Relaxed surfaces of Hf4C3 (C2/c)

Miller indices refer to the conventional cell with roughly a = 6.5 Å, b = 13.1 Å, c = 5.7 Å, beta = 125.3°. A slab's termination, or an adsorbate's site, needn't be the most stable one. Unless it was free, the lattice is the bulk crystal's, which may come from another functional.

A (24-1) slab (30 C and 40 Hf atoms), relaxed in r2SCAN:
70
Lattice="9.3007 0 0 4.6694 9.2684 0 0 0 24.4125" pbc="T T F"
C 5.809 2.293 7.518
C 5.808 6.929 7.546
C 10.442 2.334 7.567
Hf 5.81 4.585 7.602
C 8.123 4.646 7.563
C 3.503 4.671 7.579
Hf 3.612 6.841 7.648
Hf 7.996 6.903 7.621
C 8.144 9.236 7.572
Hf 1.262 0.028 7.674
Hf 5.667 0.087 7.663
Hf 3.488 2.349 7.69
Hf 8.116 2.417 7.682
Hf 10.452 4.551 7.659
C 5.795 0.003 9.859
Hf 8.142 0.027 9.941
Hf 3.468 0.082 9.931
C 3.476 2.33 9.903
Hf 5.793 2.27 9.903
Hf 10.463 2.315 9.854
C 8.111 2.363 9.881
Hf 3.396 4.61 9.87
Hf 8.222 4.608 9.907
C 10.457 4.654 9.874
C 3.507 6.938 9.856
Hf 5.736 7.013 9.931
Hf 10.574 6.972 9.941
C 5.828 9.254 9.864
Hf 5.801 0.003 12.117
Hf 8.035 2.319 12.126
C 3.473 0.036 12.237
C 8.122 0.025 12.204
Hf 3.578 2.269 12.208
C 5.806 2.338 12.212
C 8.136 4.649 12.2
Hf 10.364 4.718 12.204
C 5.82 6.962 12.209
C 10.468 6.951 12.176
Hf 12.797 7.047 12.216
Hf 5.814 9.208 12.197
Hf 5.907 4.668 12.287
Hf 8.141 6.984 12.296
Hf 3.367 0.015 14.471
C 3.485 2.333 14.539
Hf 1.245 2.377 14.542
Hf 5.72 2.379 14.505
C 5.83 4.624 14.531
Hf 8.149 4.717 14.51
C 10.465 4.657 14.509
Hf 10.473 6.905 14.481
Hf 5.799 6.96 14.471
C 12.783 7.002 14.548
Hf 12.875 9.243 14.481
C 1.134 0.049 14.556
Hf 3.478 4.672 14.558
C 8.147 6.984 14.554
Hf 5.825 4.57 16.73
Hf 10.454 4.638 16.723
Hf 8.275 6.9 16.75
Hf 12.679 6.959 16.739
Hf 1.029 0.146 16.764
Hf 5.945 0.084 16.791
C 5.818 2.341 16.849
C 10.438 2.316 16.834
Hf 3.49 2.436 16.753
Hf 8.131 2.402 16.811
C 3.499 4.653 16.845
C 10.467 7.019 16.841
C 8.134 0.058 16.866
C 8.133 4.694 16.895

A (001) slab (18 C and 24 Hf atoms), relaxed in r2SCAN:
42
Lattice="6.5436 0 0 -3.2718 6.5638 0 0 0 26.8261" pbc="T T F"
Hf 0.895 0.894 7.614
C 2.445 2.446 7.554
C -0.808 2.465 7.588
C -0.839 5.767 7.602
Hf 4.046 0.887 7.733
Hf 0.763 4.022 7.699
Hf 4.139 4.059 7.703
Hf -0.788 5.696 9.849
C 4.094 0.816 9.923
C 0.819 4.117 9.906
C 4.095 4.111 9.914
Hf -0.859 2.511 9.951
Hf 2.495 2.508 9.954
Hf 2.403 5.679 10.003
Hf 4.131 0.868 12.153
Hf 0.861 4.044 12.248
Hf 4.055 4.038 12.247
C 2.468 5.753 12.248
C -0.808 2.423 12.25
C 2.461 2.454 12.254
Hf 0.793 0.879 12.364
Hf 2.506 5.685 14.462
C 0.83 0.81 14.578
Hf -0.756 2.525 14.579
Hf 2.438 2.52 14.578
C 0.838 4.11 14.572
C 4.107 4.141 14.576
Hf -0.832 5.696 14.673
Hf 0.896 0.885 16.823
C 2.48 2.447 16.92
C -0.796 2.452 16.912
Hf 0.804 4.056 16.872
Hf 4.158 4.053 16.875
C -0.795 5.748 16.903
Hf 4.087 0.868 16.977
Hf -0.84 2.505 19.123
Hf 2.536 2.542 19.127
Hf -0.747 5.677 19.093
C 4.138 0.797 19.225
C 4.107 4.099 19.238
Hf 2.404 5.67 19.212
C 0.854 4.118 19.272

A (010) slab (12 C and 16 Hf atoms), relaxed in r2SCAN:
28
Lattice="5.6938 0 0 -1.9181 5.3444 0 0 0 26.5031" pbc="T T F"
C 1.423 0 7.641
Hf -0.303 1.249 7.616
Hf 1.232 4.096 7.616
C 4.27 0 9.022
C 0.464 2.672 9.09
Hf 2.372 1.306 9.216
Hf -1.444 4.038 9.216
Hf -0.455 1.368 10.746
Hf 1.384 3.976 10.746
C 1.423 0 10.816
C 3.311 2.672 10.824
Hf 2.311 1.422 12.377
C 0.464 2.672 12.439
Hf -1.382 3.922 12.377
Hf 5.158 1.422 14.126
C 3.311 2.672 14.064
Hf 1.465 3.922 14.126
C 4.27 0 15.687
C 0.464 2.672 15.679
Hf 2.392 1.368 15.757
Hf 4.231 3.976 15.757
Hf 5.219 1.306 17.287
Hf 1.403 4.038 17.287
C 3.311 2.672 17.413
C 1.423 0 17.481
C 4.27 0 18.862
Hf 2.544 1.249 18.887
Hf 4.079 4.096 18.887

A (061) slab (36 C and 48 Hf atoms), relaxed in r2SCAN:
84
Lattice="6.5436 0 0 -0.0407 15.418 0 0 0 28.35" pbc="T T F"
Hf 0.783 13.794 7.679
Hf 4.046 13.985 7.654
Hf 2.473 1.184 8.066
Hf 5.723 1.171 8.099
C 0.784 11.873 8.643
C 5.693 14.6 8.95
C 2.414 14.597 8.974
C 0.848 1.975 9.338
C 4.077 1.965 9.34
Hf 0.762 9.961 9.601
Hf 4.08 9.739 9.709
Hf 2.391 12.587 10.084
Hf 5.708 12.611 10.073
C 5.712 4.935 10.256
Hf 0.814 15.322 10.446
Hf 4.023 15.333 10.437
C 4.068 7.885 10.609
Hf 5.768 2.919 10.664
Hf 2.429 2.624 10.823
C 2.413 10.449 10.91
C 5.695 10.488 10.974
Hf 4.15 5.821 11.364
Hf 0.72 5.566 11.523
C 0.782 13.294 11.512
C 4.053 13.295 11.526
C 2.455 0.711 11.912
Hf 2.465 8.448 12.069
Hf 5.672 8.439 12.088
C 0.809 3.491 12.348
Hf 0.753 11.184 12.468
Hf 4.094 11.197 12.471
C 2.442 6.333 12.945
C 5.71 6.318 12.931
Hf 5.657 13.898 12.941
Hf 2.45 14.069 12.858
Hf 4.057 1.336 13.444
Hf 0.854 1.525 13.355
C 0.792 9.133 13.542
C 4.068 9.117 13.521
Hf 2.405 4.244 13.909
Hf 5.756 4.239 13.939
C 5.693 11.898 13.963
Hf 0.839 6.966 14.441
Hf 4.032 6.971 14.411
C 4.054 14.73 14.387
C 2.453 2.077 14.808
C 5.72 2.093 14.829
Hf 5.732 9.875 14.906
Hf 2.391 9.686 14.995
C 0.803 4.877 15.405
C 4.079 4.892 15.419
Hf 4.09 12.73 15.41
Hf 0.754 12.559 15.492
Hf 2.491 0.026 15.882
Hf 5.695 0.014 15.879
C 2.436 7.719 16.002
Hf 0.78 2.762 16.281
Hf 4.116 2.771 16.262
C 0.79 10.499 16.438
Hf 2.525 5.644 16.827
C 2.422 13.334 16.838
C 5.695 13.333 16.824
Hf 5.638 5.389 16.986
C 4.093 0.722 17.376
C 0.832 0.761 17.44
Hf 0.815 8.586 17.527
C 5.721 3.326 17.741
Hf 4.02 8.291 17.686
Hf 2.39 11.306 17.904
Hf 5.724 11.295 17.913
C 4.076 6.275 18.094
Hf 0.813 14.041 18.266
Hf 4.04 14.018 18.277
Hf 5.709 1.471 18.641
Hf 2.483 1.249 18.749
C 2.396 9.236 19.012
C 5.712 9.245 19.01
C 0.79 12.031 19.376
C 4.055 12.028 19.4
C 2.42 14.755 19.707
Hf 0.772 10.026 20.284
Hf 4.065 10.039 20.251
Hf 5.702 12.643 20.697
Hf 2.421 12.834 20.671

A (22-1) slab (24 C and 32 Hf atoms), relaxed in r2SCAN:
56
Lattice="7.3341 0 0 -0.0121 9.3007 0 0 0 26.0898" pbc="T T F"
Hf 0.864 6.011 7.636
Hf 0.91 0.985 7.67
C 0.874 8.129 7.669
C 6.251 1.148 8.305
C 6.218 5.826 8.283
Hf 6.193 3.48 8.414
Hf 6.128 8.148 8.413
C 4.1 3.492 9.024
C 4.037 8.099 9.021
Hf 4.131 1.144 9.131
Hf 4.161 5.807 9.102
C 1.84 1.153 9.635
Hf 1.916 3.392 9.726
Hf 1.941 8.195 9.695
Hf 6.953 1.264 10.51
C 6.986 3.493 10.477
Hf 6.918 5.722 10.543
C 4.778 1.166 11.239
Hf 4.736 3.481 11.198
C 4.791 5.818 11.228
Hf 4.688 8.145 11.265
Hf 2.642 1.164 11.922
C 2.551 3.494 11.904
C 2.54 8.14 11.934
Hf 2.611 5.808 12.021
Hf 0.454 3.579 12.644
C 0.364 5.813 12.671
Hf 0.398 8.048 12.719
Hf 5.415 1.079 13.446
Hf 5.458 5.91 13.371
C 5.493 8.146 13.419
Hf 3.245 8.15 14.069
C 3.317 1.164 14.186
Hf 3.227 3.494 14.168
C 3.316 5.819 14.156
Hf 1.169 5.814 14.825
Hf 1.132 1.177 14.892
C 1.09 3.492 14.851
C 1.066 8.14 14.862
Hf 6.272 8.237 15.546
C 6.216 1.165 15.613
Hf 6.249 3.394 15.58
Hf 3.952 1.266 16.364
Hf 3.916 5.764 16.395
C 4.029 3.505 16.455
Hf 1.737 3.514 16.958
Hf 1.695 8.152 16.988
C 1.769 1.166 17.066
C 1.819 5.86 17.069
Hf 7.009 1.178 17.676
Hf 7.062 5.811 17.677
C 6.951 3.51 17.785
C 6.972 8.133 17.807
Hf 4.958 3.673 18.42
C 4.982 5.83 18.421
Hf 4.992 7.947 18.454
